Relaxed structures from a DFT study of an O vacancy in amorphous In-Ga-Zn oxide (In:Ga:Zn = 1:3:2)

They can include metastable forms and reference structures, such as a clean host or a free molecule. Learned potentials proposed many of the starting structures, and made any amorphous part.

A periodic cell (Ga36In12O95Zn24), relaxed in r2SCAN:
167
Lattice="12.777 0 0 0 12.777 0 0 0 12.777" pbc="T T T"
O 10.294 1.202 0.319
Ga 6.952 2.54 0.34
O 0.322 9.588 0.332
O 8.742 11.291 0.294
O 0.392 12.704 0.49
O 2.521 7.477 0.671
O 3.573 1.041 0.832
Ga 2.377 5.595 0.776
O 2.966 10.339 0.92
O 5.656 11.461 0.945
O 5.106 8.627 0.989
O 1.523 3.048 1.079
Ga 7.317 12.161 1.156
O 9.756 6.367 1.32
Zn 1.065 11.044 1.288
O 3.96 4.841 1.428
Zn 8.282 5.116 1.37
O 6.485 5.972 1.36
Zn 1.614 1.081 1.486
In 11.745 5.774 1.458
Ga 6.739 7.92 1.541
Zn 11.446 0.534 1.821
Zn 4.124 2.803 1.786
Ga 3.418 8.718 1.835
In 9.801 9.907 1.881
O 6.136 2.593 2.004
O 1.014 5.533 2.046
In 3.959 11.91 2.057
O 11.344 11.367 2.214
O 8.063 8.915 2.53
Ga 0.511 3.432 2.614
O 11.502 3.999 2.64
O 8.592 3.806 2.733
O 1.941 12.109 2.821
O 0.219 1.555 2.858
O 7.923 11.93 2.861
In 4.915 5.906 3.104
O 10.171 1.207 3.208
O 3.324 7.4 3.191
Ga 10.124 2.984 3.347
O 11.21 8.937 3.253
Ga 7.02 3.205 3.505
O 6.084 7.692 3.494
O 3.654 10.064 3.452
O 3.472 2.457 3.613
O 5.07 12.582 3.714
Ga 11.829 10.612 3.827
In 1.55 6.34 4.021
O 12.173 6.425 4.109
Ga 6.583 11.676 4.081
O 6.039 4.575 4.229
Zn 9.259 12.722 4.246
O 1.077 4.046 4.276
Zn 0.913 0.785 4.422
Ga 7.563 8.564 4.39
Zn 4.614 8.725 4.416
Ga 2.391 11.058 4.449
Ga 10.853 7.829 4.708
O 0.665 10.349 4.661
Zn 4.17 1.092 4.848
Ga 2.838 3.691 4.78
O 7.723 2.257 4.9
O 3.476 5.409 4.91
O 6.51 10.072 5.036
O 10.58 11.427 4.964
O 9.231 8.87 5.1
O 10.371 3.499 5.15
Ga 11.515 5.019 5.204
O 2.473 0.06 5.358
O 10.096 6.25 5.383
O 7.585 12.408 5.501
O 12.582 1.33 5.94
O 1.568 7.268 5.884
Zn 6.262 5.041 6.039
O 7.27 7.286 5.991
Ga 8.824 3.171 6.127
Zn 0.755 8.998 6.138
O 5.259 1.938 6.209
O 4.502 8.138 6.211
Ga 10.1 10.18 6.244
O 2.911 10.527 6.239
O 11.468 8.792 6.31
Ga 6.897 1.13 6.484
O 2.475 3.134 6.493
Ga 8.807 6.423 6.649
Ga 0.642 2.832 6.686
O 12.481 4.45 6.703
O 8.055 4.721 6.719
Ga 6.984 10.969 6.81
In 3.236 6.48 6.908
Ga 2.487 12.155 7.204
Ga 6.023 7.76 7.272
Ga 12.009 0.345 7.426
O 8.348 1.892 7.366
O 8.665 10.482 7.397
O 5.273 5.859 7.501
Ga 3.862 9.561 7.52
Zn 4.051 2.61 7.585
O 5.856 9.714 7.749
O 11.143 11.389 7.732
O 6.343 12.487 7.754
O 0.777 12.141 7.896
O 3.276 0.855 8.127
O 9.577 7.084 8.125
O 0.86 9.19 8.07
Zn 11.272 7.981 8.213
Zn 0.394 5.175 8.34
O 0.53 2.198 8.417
O 10.86 1.259 8.542
O 3.302 8.095 8.47
O 2.218 5.754 8.694
Ga 12.672 10.611 8.694
O 3.477 11.062 8.675
Zn 4.775 12.565 8.858
O 4.739 3.667 9.091
O 6.504 7.52 9.079
Ga 1.568 7.724 9.131
Zn 8.958 1.472 9.155
O 12.562 6.874 9.19
In 9.608 10.898 9.262
Ga 5.793 5.698 9.382
Zn 1.938 1.428 9.467
Ga 11.748 2.519 9.571
Zn 6.61 9.465 9.573
O 11.252 9.513 9.551
Zn 8.479 7.155 9.707
O 12.528 4.198 9.938
O 7.524 5.25 9.881
O 8.51 9.288 10.082
O 7.346 2.315 10.175
Zn 3.118 4.823 10.29
O 8.726 12.579 10.331
Ga 5.553 2.669 10.369
O 9.975 3.034 10.372
O 0.531 11.036 10.445
O 5.003 0.835 10.629
In 2.615 10.565 10.612
Ga 8.323 3.847 10.658
O 1.614 8.533 10.782
O 2.693 2.683 10.912
O 4.744 5.754 10.889
In 11.713 5.843 10.929
O 2.2 0.039 10.997
O 12.592 1.672 11.035
O 6.421 10.75 11.041
Zn 6.81 12.71 10.982
O 9.752 6.488 11.083
O 11.122 11.823 11.354
Ga 0.166 12.664 11.441
In 11.741 9.81 11.581
Ga 3.453 1.17 11.758
O 1.877 5.22 11.828
In 0.824 3.389 11.879
Zn 8.085 9.806 11.908
Ga 9.637 12.66 12.046
O 5.515 3.24 12.153
In 4.768 10.106 12.277
Zn 10.365 2.953 12.412
O 12.346 7.02 12.542
Ga 1.11 8.046 12.472
O 8.338 3.728 12.592
O 11.709 4.318 12.574
Zn 5.346 5.249 12.644
Ga 9.402 7.4 12.62
O 7.384 0.794 12.729
O 7.653 8.044 12.659
O 10.17 9.076 12.751

A periodic cell (Ga36In12O95Zn24), relaxed in HSE06:
167
Lattice="12.777 0 0 0 12.777 0 0 0 12.777" pbc="T T T"
O 10.288 1.19 0.315
Ga 6.951 2.537 0.34
O 0.327 9.575 0.314
O 8.735 11.286 0.29
O 0.4 12.689 0.497
O 2.524 7.476 0.658
O 3.572 1.04 0.833
Ga 2.374 5.599 0.787
O 2.98 10.328 0.927
O 5.648 11.466 0.94
O 5.117 8.636 0.972
O 1.494 3.039 1.089
Ga 7.314 12.154 1.153
O 9.782 6.355 1.295
Zn 1.096 11.032 1.262
O 3.959 4.844 1.429
Zn 8.29 5.123 1.369
In 11.757 5.738 1.409
O 6.488 5.984 1.354
Zn 1.612 1.069 1.504
Ga 6.745 7.926 1.532
Zn 11.427 0.527 1.832
Zn 4.135 2.796 1.798
Ga 3.431 8.703 1.82
In 9.809 9.88 1.878
O 6.148 2.611 2.005
O 1.004 5.56 2.045
In 3.962 11.896 2.059
O 11.299 11.359 2.233
O 8.065 8.92 2.525
Ga 0.497 3.41 2.625
O 11.501 3.993 2.621
O 8.592 3.828 2.747
O 1.963 12.1 2.81
O 0.216 1.539 2.877
O 7.902 11.947 2.86
In 4.922 5.91 3.084
O 10.163 1.228 3.216
O 3.335 7.378 3.169
O 11.202 8.929 3.263
Ga 10.12 3.003 3.357
Ga 7.02 3.229 3.508
O 6.086 7.698 3.487
O 3.638 10.046 3.454
O 3.482 2.469 3.623
O 5.054 12.559 3.717
Ga 11.812 10.602 3.833
In 1.55 6.331 4.022
Ga 6.58 11.688 4.088
O 6.034 4.601 4.221
O 12.19 6.421 4.167
Zn 9.262 12.715 4.232
O 1.084 4.054 4.257
Ga 7.556 8.572 4.382
Zn 4.596 8.7 4.407
Ga 2.386 11.054 4.442
Zn 0.891 0.779 4.451
Ga 10.862 7.817 4.714
O 0.655 10.363 4.651
Zn 4.16 1.085 4.841
Ga 2.832 3.697 4.782
O 7.709 2.287 4.908
O 3.463 5.411 4.922
O 6.53 10.085 5.038
O 10.565 11.413 4.969
O 9.222 8.844 5.1
O 10.367 3.512 5.157
Ga 11.515 5.024 5.237
O 2.46 0.048 5.356
O 10.096 6.249 5.393
O 7.578 12.422 5.501
O 1.6 7.296 5.855
O 12.572 1.329 5.968
Zn 6.284 5.099 6.025
O 7.26 7.28 5.994
Ga 8.814 3.184 6.13
Zn 0.752 9.004 6.132
O 5.253 1.906 6.212
O 4.508 8.147 6.212
Ga 10.079 10.159 6.228
O 2.9 10.528 6.238
O 11.457 8.798 6.304
Ga 6.898 1.132 6.489
O 2.465 3.11 6.48
Ga 8.809 6.44 6.649
Ga 0.642 2.82 6.71
O 12.495 4.441 6.711
O 8.062 4.738 6.721
Ga 6.986 10.975 6.807
In 3.236 6.498 6.901
Ga 2.475 12.15 7.201
Ga 6.02 7.768 7.276
Ga 12.002 0.343 7.447
O 8.344 1.902 7.364
O 8.666 10.488 7.39
O 5.267 5.873 7.507
Ga 3.861 9.568 7.509
Zn 4.048 2.598 7.575
O 5.856 9.717 7.745
O 11.138 11.4 7.756
O 6.348 12.482 7.756
O 0.77 12.136 7.895
O 3.268 0.842 8.123
O 9.577 7.109 8.117
O 0.821 9.181 8.069
Zn 11.28 7.996 8.225
O 0.536 2.197 8.437
Zn 0.398 5.175 8.35
O 3.285 8.108 8.448
O 10.865 1.277 8.548
O 2.22 5.771 8.681
Ga 12.666 10.617 8.705
O 3.472 11.057 8.67
Zn 4.769 12.562 8.85
O 4.733 3.648 9.087
O 6.512 7.524 9.076
Ga 1.562 7.731 9.122
Zn 8.963 1.48 9.155
O 12.562 6.872 9.194
In 9.604 10.895 9.25
Ga 5.804 5.71 9.377
Zn 1.949 1.423 9.477
Ga 11.755 2.518 9.585
Zn 6.609 9.469 9.569
O 11.248 9.53 9.571
Zn 8.489 7.155 9.702
O 12.522 4.199 9.938
O 7.525 5.245 9.885
O 8.508 9.307 10.078
O 7.341 2.313 10.177
Zn 3.122 4.84 10.286
O 8.743 12.568 10.332
Ga 5.548 2.664 10.368
O 9.967 3.038 10.37
O 0.541 11.039 10.446
O 5.002 0.833 10.631
In 2.619 10.565 10.604
Ga 8.313 3.839 10.662
O 1.636 8.529 10.772
O 2.692 2.67 10.926
O 4.755 5.753 10.877
In 11.713 5.838 10.918
O 2.201 0.035 11.006
O 12.598 1.676 11.049
O 6.411 10.746 11.045
Zn 6.818 12.709 10.991
O 9.771 6.504 11.075
O 11.142 11.828 11.37
Ga 0.179 12.666 11.452
In 11.743 9.829 11.587
Ga 3.455 1.162 11.763
O 1.894 5.197 11.843
In 0.835 3.384 11.887
Zn 8.074 9.807 11.903
Ga 9.646 12.642 12.048
O 5.526 3.24 12.147
In 4.759 10.122 12.276
Zn 10.362 2.938 12.397
O 12.368 6.996 12.52
Ga 1.117 8.039 12.453
O 8.333 3.723 12.592
O 11.714 4.303 12.552
Zn 5.342 5.241 12.639
Ga 9.423 7.406 12.613
O 7.372 0.792 12.739
O 7.679 8.047 12.666
O 10.193 9.074 12.758
